Relaxed structures from a DFT study of these cases:
- Ca3Ti2O7 (Cmc21)
- Ruddlesden-Popper Ca3Ti2O7; stress-free
- perovskite CaTiO3; stress-free
- rock-salt CaO; stress-free

They can include metastable forms, forms that only their symmetry keeps from distorting, and reference structures, such as a clean host or a free molecule. Many lattices were held, and may come from another functional. Learned potentials proposed many of the starting structures, and made any amorphous part.

A crystal, started in the Ruddlesden–Popper n = 2 structure (Ca3Ti2O7), relaxed in PBEsol with the lattice free:
{"group": "Cmc2_1", "cell": {"a": 19.256, "b": 5.381, "c": 5.442}, "sites": [["Ca", "4a", 0, 0.2457, 0.5485], ["Ca", "8b", 0.1876, 0.2416, 0.4663], ["O", "4a", 0, 0.3243, 0.993], ["O", "8b", 0.0837, 0.04, 0.3023], ["O", "8b", 0.1129, 0.459, 0.7205], ["O", "8b", 0.1979, 0.1828, 0.0316], ["Ti", "8b", 0.0998, 0.2496, 0.0008]]}

A crystal, started in the Ruddlesden–Popper n = 2 structure (Ca3Ti2O7), relaxed in r2SCAN+rVV10 with the lattice free:
{"group": "Cmc2_1", "cell": {"a": 19.354, "b": 5.388, "c": 5.427}, "sites": [["Ca", "4a", 0, 0.2462, 0.5456], ["Ca", "8b", 0.1877, 0.2416, 0.4707], ["O", "4a", 0, 0.3215, 0.9935], ["O", "8b", 0.0842, 0.0396, 0.3005], ["O", "8b", 0.1119, 0.4597, 0.7203], ["O", "8b", 0.1977, 0.1869, 0.028], ["Ti", "8b", 0.0995, 0.2501, 0.0031]]}

A crystal, started in the Ruddlesden–Popper n = 2 structure (Ca3Ti2O7), relaxed in LDA with the lattice free:
{"group": "Cmc2_1", "cell": {"a": 19.07, "b": 5.322, "c": 5.388}, "sites": [["Ca", "4a", 0, 0.2445, 0.5519], ["Ca", "8b", 0.1878, 0.2423, 0.4654], ["O", "4a", 0, 0.3265, 0.9912], ["O", "8b", 0.0832, 0.0415, 0.3023], ["O", "8b", 0.1131, 0.458, 0.7185], ["O", "8b", 0.1981, 0.1816, 0.0315], ["Ti", "8b", 0.0997, 0.25, 0.0029]]}
